Relaxed point defects in Y2Sn3Te6 (C2/m)

Each is one defect in a periodic cell, named by the atoms that it adds and removes. Nearby atoms may have rearranged, and its site needn't be the most stable one. Unless it was free, the lattice is the bulk crystal's, which may come from another functional.

One Te vacancy (Sn15Te29Y10, charge +2), relaxed in r2SCAN+rVV10:
54
Lattice="-10.1742 0 7.3317 0 13.1874 0 -8.9592 6.5937 -7.373" pbc="T T T"
Te -7.638 10.907 -5.551
Te -7.628 15.438 -5.545
Sn -10.228 10.939 -3.7
Sn -14.054 13.181 -3.685
Sn -6.434 13.183 -3.719
Sn -10.24 15.409 -3.702
Sn -6.396 4.369 -3.628
Sn -10.179 6.6 -3.565
Sn -6.372 8.814 -3.607
Te -12.542 6.569 -1.88
Te -5.184 10.864 -1.87
Te -5.183 15.505 -1.877
Te -8.963 4.311 -1.799
Te -16.609 8.826 -1.801
Te -8.938 8.844 -1.782
Te -12.792 10.945 -1.843
Te -16.568 13.159 -1.775
Te -8.894 13.158 -1.754
Te -12.777 15.408 -1.83
Te -16.626 17.532 -1.802
Te -5.034 6.574 -1.73
Y -15.313 15.337 -0.061
Y -11.451 4.364 -0.007
Y -3.838 4.444 0.036
Y -11.463 8.823 -0.028
Y -3.848 8.75 0.027
Y -15.296 11.03 -0.045
Y -7.661 11.03 0.014
Y -7.675 15.34 -0.007
Te -10.254 6.617 1.686
Te -2.579 6.606 1.748
Te -14.077 13.208 1.706
Te -6.404 13.208 1.724
Te -2.491 2.241 1.763
Te -13.994 4.321 1.752
Te -6.372 4.37 1.777
Te -6.355 8.832 1.786
Te -13.971 8.894 1.773
Te -2.498 10.937 1.777
Te -10.179 10.974 1.795
Te -10.168 15.41 1.801
Sn -12.784 6.596 3.515
Sn -5.101 2.295 3.611
Sn -8.911 4.36 3.643
Sn -8.921 8.832 3.632
Sn -5.08 10.888 3.635
Sn -12.708 10.977 3.626
Sn -12.724 15.408 3.6
Sn -8.887 13.187 3.699
Te -11.541 4.432 5.461
Te -11.522 8.771 5.476
Te -11.299 13.171 5.799
Y -10.25 2.444 7.194
Y -10.231 10.75 7.239

One Te vacancy (Sn15Te29Y10, charge -2), relaxed in r2SCAN+rVV10:
54
Lattice="-10.1742 0 7.3317 0 13.1874 0 -8.9592 6.5937 -7.373" pbc="T T T"
Te -7.772 6.642 -5.673
Te -11.453 8.915 -5.565
Te -7.641 10.955 -5.568
Te -7.655 15.471 -5.626
Sn -13.97 8.92 -3.758
Sn -10.263 15.458 -3.814
Sn -6.437 4.399 -3.723
Sn -6.491 13.146 -3.712
Sn -10.254 6.896 -3.615
Sn -6.654 8.942 -3.591
Sn -9.132 9.114 -1.993
Te -8.983 4.347 -1.864
Te -12.752 10.995 -1.902
Te -12.789 15.451 -1.875
Te -5.156 15.467 -1.858
Te -12.808 6.575 -1.785
Te -5.022 6.553 -1.794
Te -5.151 10.985 -1.838
Te -8.955 13.144 -1.83
Te -16.543 13.184 -1.793
Y -11.483 4.441 -0.084
Y -11.564 8.817 -0.063
Y -15.271 11.042 -0.058
Y -7.702 15.34 -0.11
Y -15.323 15.385 -0.09
Y -0.032 2.229 0.018
Y -3.802 4.394 0.011
Y -3.846 8.766 -0.045
Y -7.657 11.085 -0.047
Y -0.029 11.052 -0.017
Te -10.22 6.676 1.575
Te -14.013 4.375 1.715
Te -6.36 4.362 1.742
Te -2.594 6.629 1.696
Te -6.418 8.831 1.662
Te -2.578 10.949 1.701
Te -14.073 13.263 1.662
Te -6.428 13.254 1.697
Te -14 8.867 1.755
Te -10.193 10.993 1.774
Te -10.174 15.483 1.755
Sn -5.004 6.564 3.599
Sn -12.776 6.655 3.583
Sn -8.945 8.886 3.6
Sn -5.085 10.94 3.569
Sn -12.772 10.967 3.609
Sn -8.933 13.226 3.64
Sn -12.776 15.462 3.617
Sn -8.904 4.371 3.66
Te -7.68 2.292 5.501
Te -11.501 4.362 5.502
Te -11.489 8.86 5.484
Te -7.682 10.956 5.492
Te -11.412 13.213 5.558

One Te vacancy (Sn15Te29Y10, charge +1, atomic moments summing to 0.4 μB), relaxed in r2SCAN+rVV10:
54
Lattice="-10.1742 0 7.3317 0 13.1874 0 -8.9592 6.5937 -7.373" pbc="T T T"
Te -7.643 10.904 -5.547
Te -7.64 15.453 -5.542
Sn -10.025 6.586 -3.821
Sn -6.475 4.449 -3.717
Sn -6.456 8.732 -3.692
Sn -10.225 10.919 -3.687
Sn -14.057 13.182 -3.691
Sn -6.403 13.185 -3.684
Sn -10.234 15.424 -3.686
Sn -14.024 17.531 -3.699
Te -12.494 6.575 -1.91
Te -5.206 10.82 -1.904
Te -5.197 15.538 -1.902
Te -8.971 4.332 -1.815
Te -16.605 8.812 -1.79
Te -8.946 8.821 -1.805
Te -12.797 10.933 -1.831
Te -16.556 13.161 -1.754
Te -8.887 13.156 -1.753
Te -12.787 15.42 -1.817
Te -16.63 17.549 -1.797
Te -5.04 6.572 -1.718
Y -11.472 4.407 -0.015
Y -3.832 4.43 0.032
Y -11.478 8.779 -0.034
Y -3.844 8.764 0.019
Y -15.296 11.021 -0.026
Y -7.657 11.004 -0.002
Y -15.316 15.351 -0.042
Y -7.669 15.364 -0.024
Te -10.251 6.614 1.712
Te -2.59 6.609 1.747
Te -14.07 13.211 1.709
Te -6.423 13.208 1.716
Te -2.505 2.219 1.777
Te -14.01 4.357 1.759
Te -6.358 4.353 1.792
Te -13.979 8.857 1.776
Te -6.337 8.85 1.803
Te -2.515 10.948 1.796
Te -10.181 10.956 1.783
Te -10.165 15.434 1.789
Sn -5.083 2.249 3.645
Sn -12.783 6.591 3.594
Sn -8.921 8.847 3.642
Sn -12.73 10.946 3.643
Sn -12.748 15.43 3.629
Sn -8.91 4.346 3.658
Sn -8.901 13.191 3.673
Te -11.499 4.384 5.522
Te -11.486 8.822 5.53
Te -11.357 13.184 5.727
Y -10.217 2.318 7.262
Y -10.202 10.882 7.301

One Te vacancy (Sn15Te29Y10, charge -1, atomic moments summing to 0.6 μB), relaxed in r2SCAN+rVV10:
54
Lattice="-10.1742 0 7.3317 0 13.1874 0 -8.9592 6.5937 -7.373" pbc="T T T"
Te -7.786 6.638 -5.662
Te -7.659 15.474 -5.623
Te -11.438 8.91 -5.532
Te -7.64 10.945 -5.539
Sn -10.26 15.449 -3.808
Sn -6.437 4.398 -3.726
Sn -6.478 13.182 -3.73
Sn -10.258 6.881 -3.616
Sn -6.647 8.955 -3.557
Te -8.99 4.371 -1.869
Sn -9.117 9.04 -1.923
Te -12.764 10.975 -1.893
Te -5.145 10.97 -1.872
Te -12.795 15.45 -1.881
Te -5.151 15.483 -1.859
Te -12.77 6.562 -1.832
Te -5.044 6.568 -1.79
Te -16.558 13.183 -1.794
Te -8.936 13.154 -1.837
Y -11.487 4.427 -0.071
Y -15.295 11.057 -0.055
Y -15.328 15.382 -0.093
Y -7.695 15.357 -0.119
Y -0.025 2.226 0.008
Y -3.797 4.41 0.02
Y -11.631 8.802 -0.033
Y -3.833 8.776 -0.041
Y -7.625 11.12 -0.046
Te -10.238 6.673 1.582
Te -14.02 4.383 1.707
Te -6.354 4.364 1.746
Te -2.59 6.631 1.698
Te -6.414 8.83 1.653
Te -10.178 10.988 1.721
Te -2.566 10.97 1.71
Te -14.061 13.264 1.653
Te -6.42 13.261 1.696
Te -10.168 15.474 1.747
Te -14.05 8.852 1.775
Sn -5.019 2.336 3.616
Sn -12.775 6.641 3.6
Sn -5.012 6.568 3.603
Sn -8.94 8.883 3.589
Sn -5.1 10.923 3.562
Sn -12.747 10.959 3.581
Sn -8.941 13.23 3.636
Sn -12.773 15.473 3.608
Sn -8.907 4.369 3.656
Te -7.682 2.279 5.498
Te -11.497 4.377 5.51
Te -11.485 8.861 5.478
Te -7.682 10.957 5.481
Te -11.411 13.219 5.554
Y -10.198 11.046 7.303

One Te vacancy (Sn15Te29Y10, charge -3, atomic moments summing to 0.5 μB), relaxed in r2SCAN+rVV10:
54
Lattice="-10.1742 0 7.3317 0 13.1874 0 -8.9592 6.5937 -7.373" pbc="T T T"
Te -7.777 6.64 -5.677
Te -7.662 10.982 -5.606
Te -7.653 15.486 -5.627
Sn -13.962 13.154 -3.764
Sn -10.252 15.456 -3.806
Sn -6.444 4.42 -3.713
Sn -6.509 13.132 -3.721
Sn -10.234 6.931 -3.558
Sn -6.677 8.938 -3.57
Te -8.986 4.35 -1.852
Sn -9.041 8.996 -1.909
Te -12.805 10.984 -1.899
Te -12.782 15.458 -1.871
Te -5.157 15.473 -1.865
Te -12.795 6.587 -1.759
Te -5.045 6.565 -1.78
Te -5.149 10.982 -1.846
Te -16.551 13.196 -1.801
Te -8.935 13.186 -1.833
Y -11.479 4.451 -0.068
Y -11.492 8.83 -0.112
Y -15.293 11.029 -0.053
Y -7.689 11.031 -0.097
Y -7.693 15.343 -0.108
Y -15.323 15.386 -0.093
Y -0.043 2.24 0.028
Y -3.805 4.403 0.003
Y -3.851 8.764 -0.04
Y -0.032 11.059 -0.02
Te -10.242 6.65 1.633
Te -14.019 4.377 1.717
Te -6.366 4.373 1.737
Te -2.59 6.629 1.696
Te -13.956 8.888 1.732
Te -6.383 8.851 1.711
Te -2.572 10.938 1.695
Te -6.451 13.232 1.686
Te -14.075 13.261 1.653
Te -2.535 2.309 1.76
Te -10.184 10.997 1.765
Te -10.175 15.481 1.753
Sn -5.014 2.326 3.6
Sn -12.792 6.668 3.575
Sn -8.939 8.875 3.588
Sn -12.774 10.96 3.599
Sn -5.066 10.955 3.566
Sn -8.923 13.223 3.629
Sn -12.781 15.459 3.615
Sn -8.91 4.374 3.655
Te -7.688 2.277 5.509
Te -11.505 4.364 5.484
Te -11.491 8.865 5.48
Te -7.681 10.954 5.491
Te -11.411 13.214 5.552

One Y vacancy (Sn15Te30Y9, charge -3), relaxed in r2SCAN+rVV10:
54
Lattice="-10.1742 0 7.3317 0 13.1874 0 -8.9592 6.5937 -7.373" pbc="T T T"
Te -7.708 6.568 -5.642
Te -11.437 8.855 -5.577
Te -7.646 10.984 -5.566
Te -7.662 15.43 -5.584
Sn -6.481 4.455 -3.797
Sn -10.172 6.669 -3.848
Sn -6.389 8.876 -3.829
Sn -10.22 10.871 -3.782
Sn -6.407 13.093 -3.798
Sn -10.209 15.427 -3.684
Sn -14.049 17.573 -3.698
Te -8.972 4.325 -1.816
Te -12.699 6.555 -1.781
Te -16.634 8.84 -1.835
Te -8.966 8.839 -1.825
Te -12.806 10.949 -1.846
Te -5.143 10.917 -1.815
Te -16.537 13.18 -1.784
Te -12.785 15.431 -1.821
Te -5.093 6.551 -1.706
Te -8.859 13.173 -1.747
Te -5.088 15.417 -1.746
Y -11.477 4.423 -0.009
Y -3.779 4.367 -0.012
Y -11.528 8.779 -0.046
Y -3.849 8.758 -0.038
Y -15.335 10.98 -0.03
Y -7.651 11.016 -0.018
Y -0.005 11.04 0.004
Y -15.31 15.35 -0.031
Y -7.622 15.363 -0.027
Te -10.293 6.632 1.696
Te -2.592 6.635 1.714
Te -14.029 8.861 1.698
Te -14.056 13.199 1.682
Te -6.438 13.192 1.735
Te -14.016 4.335 1.755
Te -6.341 4.363 1.781
Te -6.339 8.852 1.782
Te -10.183 10.938 1.761
Te -2.532 10.933 1.792
Te -10.151 15.447 1.781
Sn -8.945 8.826 3.611
Sn -5.098 2.252 3.653
Sn -8.894 4.272 3.746
Sn -5.081 6.562 3.656
Sn -12.741 6.492 3.753
Sn -12.66 11.023 3.763
Sn -8.976 13.258 3.795
Sn -12.759 15.464 3.757
Te -11.494 4.398 5.507
Te -11.465 8.808 5.548
Te -7.679 10.908 5.525
Te -11.439 13.129 5.593

One Sn vacancy (Sn14Te30Y10, charge -2), relaxed in r2SCAN+rVV10:
54
Lattice="-10.1742 0 7.3317 0 13.1874 0 -8.9592 6.5937 -7.373" pbc="T T T"
Y -8.964 8.731 -7.334
Y -8.952 17.642 -7.314
Te -7.703 6.616 -5.636
Te -7.661 10.947 -5.583
Te -7.645 15.439 -5.577
Sn -6.471 4.4 -3.68
Sn -13.966 8.786 -3.726
Sn -6.477 8.77 -3.709
Sn -10.216 10.834 -3.702
Sn -6.403 13.186 -3.655
Sn -10.222 15.535 -3.705
Sn -13.955 17.603 -3.699
Te -8.952 4.352 -1.816
Te -12.73 6.571 -1.773
Te -5.048 6.576 -1.763
Te -16.616 8.838 -1.838
Te -8.945 8.818 -1.819
Te -12.79 10.934 -1.83
Te -5.146 10.928 -1.834
Te -16.528 13.16 -1.759
Te -12.775 15.422 -1.822
Te -5.124 15.43 -1.814
Te -8.877 13.16 -1.749
Y -11.471 4.455 -0.072
Y -11.483 8.731 -0.093
Y -7.665 15.37 -0.057
Y -3.813 4.408 0.024
Y -3.822 8.807 0.008
Y -15.296 10.997 -0.026
Y -7.658 10.973 -0.041
Y -15.312 15.374 -0.045
Te -10.238 6.618 1.691
Te -2.601 6.622 1.714
Te -14.077 13.21 1.688
Te -6.435 13.203 1.733
Te -2.525 2.238 1.779
Te -13.993 4.345 1.767
Te -6.354 4.348 1.778
Te -13.973 8.854 1.772
Te -6.332 8.852 1.802
Te -10.18 10.932 1.771
Te -2.533 10.961 1.784
Te -10.164 15.453 1.777
Sn -12.733 6.588 3.646
Sn -5.074 6.593 3.622
Sn -8.91 8.856 3.644
Sn -12.756 15.448 3.637
Sn -8.894 4.331 3.661
Sn -12.74 10.922 3.662
Sn -8.917 13.189 3.657
Te -11.486 4.327 5.523
Te -11.471 8.842 5.534
Te -7.676 10.924 5.529
Te -11.412 13.164 5.609

One interstitial Te atom (Sn15Te31Y10, charge -2), loosely relaxed in r2SCAN+rVV10:
56
Lattice="-10.1742 0 7.3317 0 13.1874 0 -8.9592 6.5937 -7.373" pbc="T T T"
Te -7.882 6.71 -5.648
Te -7.672 11.029 -5.587
Te -7.534 15.488 -5.513
Sn -5.976 4.629 -4.272
Sn -10.237 10.995 -3.766
Sn -10.209 6.626 -3.711
Sn -6.359 8.867 -3.721
Sn -6.382 13.246 -3.669
Sn -10.204 15.543 -3.642
Te -12.623 6.748 -1.957
Te -8.944 8.894 -1.864
Te -12.816 11.029 -1.895
Te -12.784 15.439 -1.875
Te -9.17 4.404 -1.759
Te -16.593 8.895 -1.848
Te -5.103 10.982 -1.833
Te -5.566 15.793 -1.827
Te -5.162 6.657 -1.736
Te -8.964 13.173 -1.741
Te -16.534 13.31 -1.738
Y -3.817 8.768 -0.075
Y -11.485 8.889 -0.116
Y -15.34 11.131 -0.071
Y -7.623 11.052 -0.056
Y -11.762 4.469 0.011
Y -3.957 4.503 0.006
Y -7.852 15.428 0.021
Y -19.074 17.434 -0.02
Y -15.192 15.614 0.067
Te -14.743 5.625 0.464
Te -6.264 13.278 1.55
Te -10.413 6.632 1.616
Te -2.553 2.301 1.737
Te -2.635 6.651 1.719
Te -6.335 8.896 1.732
Te -13.939 9.116 1.748
Te -10.135 10.992 1.74
Te -14.105 13.155 1.719
Te -6.487 4.455 1.803
Te -2.488 10.968 1.755
Te -10.146 15.392 1.904
Te -13.405 16.515 2.412
Sn -13.068 6.339 3.017
Sn -8.686 13.239 3.471
Sn -5.098 2.342 3.599
Sn -9.001 8.775 3.632
Sn -5.074 10.941 3.616
Sn -9.023 4.33 3.726
Sn -5.186 6.649 3.653
Sn -12.629 10.999 3.671
Sn -13.085 14.82 4.683
Te -7.718 10.799 5.359
Te -11.481 8.782 5.478
Te -11.648 4.216 5.571
Te -10.886 13.008 5.588
Y -10.165 2.252 7.305

One interstitial Te atom (Sn15Te31Y10, charge -1, atomic moments summing to 0.6 μB), loosely relaxed in r2SCAN+rVV10:
56
Lattice="-10.1742 0 7.3317 0 13.1874 0 -8.9592 6.5937 -7.373" pbc="T T T"
Y -8.938 17.401 -7.333
Te -7.866 6.652 -5.641
Te -7.675 11.015 -5.59
Te -7.556 15.434 -5.528
Sn -6.148 4.532 -4.062
Sn -10.241 6.645 -3.746
Sn -6.394 8.869 -3.731
Sn -10.242 11.001 -3.747
Sn -6.373 13.193 -3.684
Sn -10.202 15.52 -3.655
Te -12.643 6.745 -1.965
Te -8.954 8.883 -1.871
Te -12.825 11.03 -1.892
Te -12.781 15.454 -1.869
Te -9.066 4.403 -1.824
Te -5.145 6.613 -1.769
Te -16.608 8.888 -1.848
Te -5.132 10.955 -1.837
Te -5.362 15.58 -1.775
Te -8.946 13.187 -1.744
Te -16.532 13.317 -1.747
Y -3.841 8.76 -0.073
Y -11.494 8.884 -0.122
Y -7.651 11.046 -0.051
Y -15.34 11.141 -0.072
Y -11.696 4.498 -0.03
Y -3.914 4.493 0.009
Y -19.116 8.824 -0.042
Y -7.819 15.438 0.001
Y -15.206 15.603 0.044
Te -14.699 5.564 0.543
Te -10.374 6.651 1.613
Te -6.337 13.265 1.608
Te -2.548 2.3 1.745
Te -2.63 6.652 1.71
Te -6.355 8.888 1.734
Te -13.963 9.091 1.737
Te -10.173 10.997 1.733
Te -14.096 13.179 1.738
Te -6.463 4.46 1.771
Te -2.522 10.952 1.76
Te -10.144 15.439 1.861
Te -13.43 16.659 2.322
Sn -12.986 6.455 3.145
Sn -8.759 13.237 3.477
Sn -5.115 2.348 3.6
Sn -5.17 6.661 3.647
Sn -9.013 8.806 3.623
Sn -5.103 10.946 3.615
Sn -12.685 10.986 3.641
Sn -8.973 4.357 3.698
Sn -12.853 14.988 4.517
Te -7.769 10.845 5.381
Te -11.511 8.773 5.458
Te -11.555 4.292 5.603
Te -11.065 13.006 5.641

One interstitial Y atom (Sn15Te30Y11, charge +3), loosely relaxed in r2SCAN+rVV10:
56
Lattice="-10.1742 0 7.3317 0 13.1874 0 -8.9592 6.5937 -7.373" pbc="T T T"
Y -8.928 17.553 -7.346
Te -7.678 6.617 -5.626
Te -11.422 8.833 -5.577
Te -7.624 10.947 -5.557
Te -7.592 15.447 -5.554
Te -11.432 17.555 -5.579
Sn -10.174 6.593 -3.684
Sn -10.177 10.962 -3.677
Sn -13.978 13.184 -3.675
Sn -6.367 13.19 -3.699
Sn -10.171 15.409 -3.695
Sn -6.344 4.273 -3.572
Sn -6.365 8.922 -3.592
Te -8.92 4.355 -1.798
Te -16.551 8.791 -1.814
Te -8.91 8.816 -1.791
Te -12.755 10.925 -1.813
Te -5.085 10.958 -1.781
Te -16.507 13.171 -1.774
Te -12.719 15.424 -1.81
Te -5.073 15.397 -1.774
Te -16.544 17.553 -1.807
Te -12.665 6.568 -1.741
Te -5.005 6.573 -1.73
Te -8.861 13.165 -1.746
Y -11.397 4.366 -0.008
Y -3.76 4.43 0.02
Y -15.259 6.594 -0.019
Y -19.119 8.819 -0.031
Y -11.415 8.82 -0.024
Y -3.773 8.761 0.007
Y -7.611 11.021 -0.006
Y -15.263 11.059 -0.011
Y -15.255 15.311 -0.026
Y -7.622 15.349 -0.02
Te -10.156 6.615 1.731
Te -2.524 6.616 1.746
Te -14.011 13.2 1.735
Te -6.374 13.207 1.733
Te -13.966 4.397 1.775
Te -6.311 4.381 1.777
Te -13.969 8.818 1.768
Te -6.301 8.824 1.783
Te -10.156 10.959 1.78
Te -10.14 15.43 1.799
Sn -8.911 4.45 3.531
Sn -8.917 8.765 3.526
Sn -8.856 13.195 3.546
Sn -5.037 2.32 3.577
Sn -5.015 10.854 3.599
Sn -12.7 6.586 3.787
Sn -12.642 11.014 3.808
Sn -12.648 15.327 3.801
Te -11.415 4.348 5.534
Te -11.398 8.821 5.556
Te -11.403 13.161 5.606

One interstitial Y atom (Sn15Te30Y11, charge +2, atomic moments summing to 0.5 μB), loosely relaxed in r2SCAN+rVV10:
56
Lattice="-10.1742 0 7.3317 0 13.1874 0 -8.9592 6.5937 -7.373" pbc="T T T"
Te -7.672 6.595 -5.607
Te -11.407 8.831 -5.57
Te -7.619 10.947 -5.55
Te -11.425 17.549 -5.576
Te -7.581 15.448 -5.547
Sn -10.173 6.593 -3.685
Sn -10.184 10.957 -3.68
Sn -13.99 13.182 -3.671
Sn -6.354 13.191 -3.702
Sn -10.162 15.414 -3.691
Sn -6.334 4.263 -3.56
Sn -6.364 8.913 -3.588
Te -8.938 4.355 -1.804
Te -12.67 6.592 -1.764
Te -16.537 8.79 -1.844
Te -8.918 8.824 -1.795
Te -12.763 10.928 -1.821
Te -5.08 10.957 -1.779
Te -16.51 13.174 -1.767
Te -12.724 15.423 -1.82
Te -5.067 15.389 -1.757
Te -16.549 17.553 -1.814
Te -5.015 6.57 -1.714
Te -8.856 13.164 -1.746
Y -11.442 4.39 -0.01
Y -3.74 4.411 0.02
Y -15.258 6.593 -0.021
Y -19.074 8.794 -0.03
Y -11.43 8.811 -0.027
Y -3.773 8.76 0.009
Y -15.27 11.039 -0.013
Y -7.612 11.02 -0.005
Y -15.248 15.334 -0.026
Y -7.643 15.368 -0.017
Y -19.086 17.562 -0.011
Te -10.176 6.616 1.742
Te -2.527 6.616 1.746
Te -14.007 13.199 1.729
Te -6.368 13.208 1.72
Te -13.979 4.396 1.804
Te -6.319 4.389 1.762
Te -13.967 8.82 1.773
Te -6.306 8.823 1.782
Te -10.153 10.954 1.78
Te -10.154 15.434 1.801
Sn -8.916 4.448 3.531
Sn -8.926 8.759 3.538
Sn -8.84 13.217 3.533
Sn -5.048 2.33 3.564
Sn -5.018 10.864 3.593
Sn -12.717 6.562 3.801
Sn -12.634 11.021 3.796
Sn -12.642 15.33 3.804
Te -11.401 4.344 5.534
Te -11.406 8.827 5.556
Te -11.381 13.16 5.593

One interstitial Sn atom (Sn16Te30Y10, charge +4), relaxed in r2SCAN+rVV10:
56
Lattice="-10.1742 0 7.3317 0 13.1874 0 -8.9592 6.5937 -7.373" pbc="T T T"
Te -7.634 15.386 -5.685
Te -7.816 6.616 -5.527
Te -7.672 10.981 -5.542
Sn -10.257 15.469 -3.814
Sn -6.58 4.68 -3.673
Sn -6.422 8.838 -3.664
Sn -10.299 10.884 -3.694
Sn -10.381 6.588 -3.612
Sn -6.741 12.838 -3.438
Te -16.592 8.83 -1.852
Te -12.844 10.898 -1.879
Te -12.731 15.458 -1.93
Te -9.007 4.342 -1.83
Te -5.069 6.557 -1.793
Te -9.004 8.81 -1.833
Te -5.188 10.938 -1.796
Te -16.558 13.157 -1.845
Te -12.879 6.557 -1.681
Te -8.999 13.133 -1.712
Te -4.883 15.114 -1.329
Y -15.314 15.408 -0.272
Y -19.095 8.786 -0.05
Y -15.322 11.022 -0.063
Y -11.51 4.426 -0.026
Y -3.796 4.454 0.007
Y -11.518 8.764 -0.027
Y -3.844 8.765 -0.008
Y -7.686 10.934 0.023
Y -7.643 15.382 -0.027
Y -19.101 17.582 -0.044
Te -13.729 13.263 1.329
Te -14.125 4.426 1.687
Te -10.229 6.62 1.686
Te -2.552 6.628 1.693
Te -2.524 10.967 1.725
Te -6.473 13.195 1.708
Te -2.493 2.279 1.773
Te -6.321 4.344 1.769
Te -6.354 8.815 1.783
Te -14.025 8.878 1.782
Te -10.225 10.968 1.758
Te -10.165 15.449 1.768
Sn -15.086 15.117 3.093
Sn -5.093 2.231 3.613
Sn -8.82 4.397 3.632
Sn -5.085 6.613 3.641
Sn -12.715 6.676 3.559
Sn -8.946 8.864 3.607
Sn -12.747 10.949 3.595
Sn -5.078 10.932 3.609
Sn -8.845 13.159 3.597
Sn -12.199 15.469 3.918
Te -11.509 8.883 5.483
Te -7.673 10.985 5.455
Te -11.344 4.461 5.599
Te -11.365 13.203 5.596

One interstitial Sn atom (Sn16Te30Y10, charge +2), relaxed in r2SCAN+rVV10:
56
Lattice="-10.1742 0 7.3317 0 13.1874 0 -8.9592 6.5937 -7.373" pbc="T T T"
Y -8.941 17.566 -7.341
Te -7.711 6.621 -5.62
Te -11.427 8.833 -5.562
Te -7.621 10.946 -5.558
Te -11.452 17.557 -5.567
Te -7.605 15.444 -5.549
Sn -10.159 6.593 -3.68
Sn -10.172 10.948 -3.674
Sn -13.978 13.186 -3.675
Sn -6.373 13.189 -3.68
Sn -10.185 15.426 -3.691
Sn -13.997 17.473 -3.74
Sn -6.344 4.291 -3.612
Sn -6.352 8.898 -3.632
Te -8.917 4.352 -1.804
Te -12.627 6.562 -1.758
Te -8.895 8.821 -1.796
Te -16.565 8.851 -1.814
Te -12.75 10.929 -1.813
Te -5.084 10.946 -1.789
Te -16.51 13.164 -1.774
Te -12.733 15.426 -1.804
Te -5.066 15.409 -1.786
Te -16.593 17.509 -1.818
Te -5.031 6.568 -1.707
Te -8.857 13.165 -1.738
Y -11.403 4.368 0.005
Y -3.768 4.421 0.034
Sn -15.256 6.595 -0.031
Y -19.121 8.813 -0.039
Y -11.41 8.809 -0.024
Y -3.782 8.762 0.013
Y -7.601 11.021 0.002
Y -15.257 11.056 -0.007
Y -15.271 15.315 -0.026
Y -7.613 15.358 -0.02
Te -10.189 6.616 1.743
Te -2.525 6.616 1.746
Te -14.012 13.208 1.739
Te -6.365 13.21 1.732
Te -13.962 4.332 1.775
Te -6.321 4.374 1.793
Te -6.304 8.83 1.795
Te -13.934 8.866 1.779
Te -10.141 10.957 1.793
Te -10.113 15.432 1.795
Sn -5.047 2.301 3.611
Sn -8.901 4.435 3.586
Sn -8.911 8.779 3.573
Sn -8.863 13.187 3.588
Sn -12.668 15.349 3.733
Sn -12.725 6.595 3.782
Sn -12.656 10.996 3.752
Te -11.45 4.348 5.539
Te -11.42 8.819 5.546
Te -11.387 13.157 5.604

One interstitial Sn atom (Sn16Te30Y10, charge +3, atomic moments summing to 0.6 μB), relaxed in r2SCAN+rVV10:
56
Lattice="-10.1742 0 7.3317 0 13.1874 0 -8.9592 6.5937 -7.373" pbc="T T T"
Te -7.671 15.407 -5.73
Te -7.756 6.606 -5.567
Te -7.656 10.976 -5.542
Sn -10.241 15.479 -3.816
Sn -6.572 4.628 -3.715
Sn -6.421 8.822 -3.666
Sn -10.283 10.873 -3.701
Sn -10.35 6.604 -3.625
Sn -6.726 12.853 -3.44
Te -12.822 10.898 -1.877
Te -12.729 15.463 -1.922
Te -8.983 4.344 -1.837
Te -5.09 6.542 -1.789
Te -16.61 8.832 -1.838
Te -8.982 8.804 -1.825
Te -5.183 10.929 -1.798
Te -16.564 13.165 -1.822
Te -12.809 6.579 -1.742
Te -8.985 13.137 -1.711
Te -4.923 15.107 -1.262
Y -15.302 15.411 -0.238
Y -15.306 11.02 -0.074
Y -11.509 4.442 -0.041
Y -3.825 4.443 0.029
Y -19.107 8.776 -0.034
Y -11.508 8.763 -0.039
Y -3.849 8.751 -0.011
Y -7.687 10.94 0.022
Y -7.65 15.391 -0.002
Te -13.711 13.232 1.313
Te -14.102 4.483 1.63
Te -10.24 6.621 1.688
Te -2.558 6.624 1.695
Te -2.532 10.971 1.728
Te -6.47 13.181 1.717
Te -2.499 2.255 1.797
Te -6.36 4.381 1.782
Te -6.352 8.814 1.788
Te -14.022 8.861 1.77
Te -10.221 10.962 1.761
Te -10.182 15.464 1.781
Sn -15.06 15.117 3.105
Sn -5.117 2.244 3.628
Sn -8.826 4.408 3.645
Sn -12.736 6.65 3.556
Sn -8.951 8.856 3.616
Sn -5.081 10.935 3.622
Sn -12.765 10.953 3.578
Sn -8.84 13.157 3.597
Sn -5.082 6.612 3.657
Sn -12.215 15.478 3.92
Te -11.529 8.894 5.474
Te -7.679 10.979 5.46
Te -11.369 4.448 5.617
Te -11.386 13.215 5.589
Y -10.162 10.991 7.316

Te in place of one Y atom (Sn15Te31Y9, charge -1), relaxed in r2SCAN+rVV10:
55
Lattice="-10.1742 0 7.3317 0 13.1874 0 -8.9592 6.5937 -7.373" pbc="T T T"
Y -8.928 17.607 -7.305
Te -7.647 15.388 -5.582
Te -7.594 6.423 -5.487
Te -7.695 10.948 -5.509
Te -11.733 8.684 -5.222
Sn -6.393 8.794 -3.75
Sn -6.385 4.365 -3.736
Sn -6.366 13.161 -3.71
Sn -10.203 15.384 -3.728
Sn -14.02 17.543 -3.667
Sn -10.104 6.486 -3.63
Sn -10.196 10.93 -3.577
Te -16.539 13.231 -1.861
Te -8.919 4.247 -1.804
Te -12.703 6.576 -1.753
Te -8.913 8.812 -1.779
Te -5.13 10.899 -1.791
Te -12.855 10.965 -1.816
Te -12.764 15.415 -1.823
Te -4.986 6.426 -1.666
Te -8.842 13.139 -1.743
Te -4.976 15.273 -1.702
Y -3.444 4.196 -0.063
Y -11.499 8.82 -0.064
Y -15.323 15.385 -0.078
Y -11.457 4.421 -0.028
Y -3.81 8.702 -0.041
Y -7.63 10.999 0.019
Y -15.384 11.118 -0.046
Y -7.545 15.352 -0.01
Te -0.724 2.284 0.256
Te -10.256 6.676 1.643
Te -6.198 4.334 1.726
Te -14.024 4.387 1.695
Te -2.508 6.571 1.701
Te -14.008 9.083 1.727
Te -10.201 10.997 1.742
Te -14.074 13.277 1.682
Te -10.113 15.452 1.734
Te -6.304 8.85 1.793
Te -2.513 10.921 1.811
Te -6.478 13.191 1.826
Sn -8.859 4.406 3.546
Sn -5.039 6.591 3.596
Sn -12.795 6.666 3.58
Sn -8.944 8.881 3.606
Sn -12.743 15.586 3.61
Sn -12.764 11.021 3.691
Sn -8.997 13.248 3.731
Sn -5.369 2.316 3.83
Te -11.438 4.687 5.152
Te -7.746 2.317 5.545
Te -11.478 8.881 5.496
Te -7.689 10.961 5.523
Te -11.501 13.238 5.713
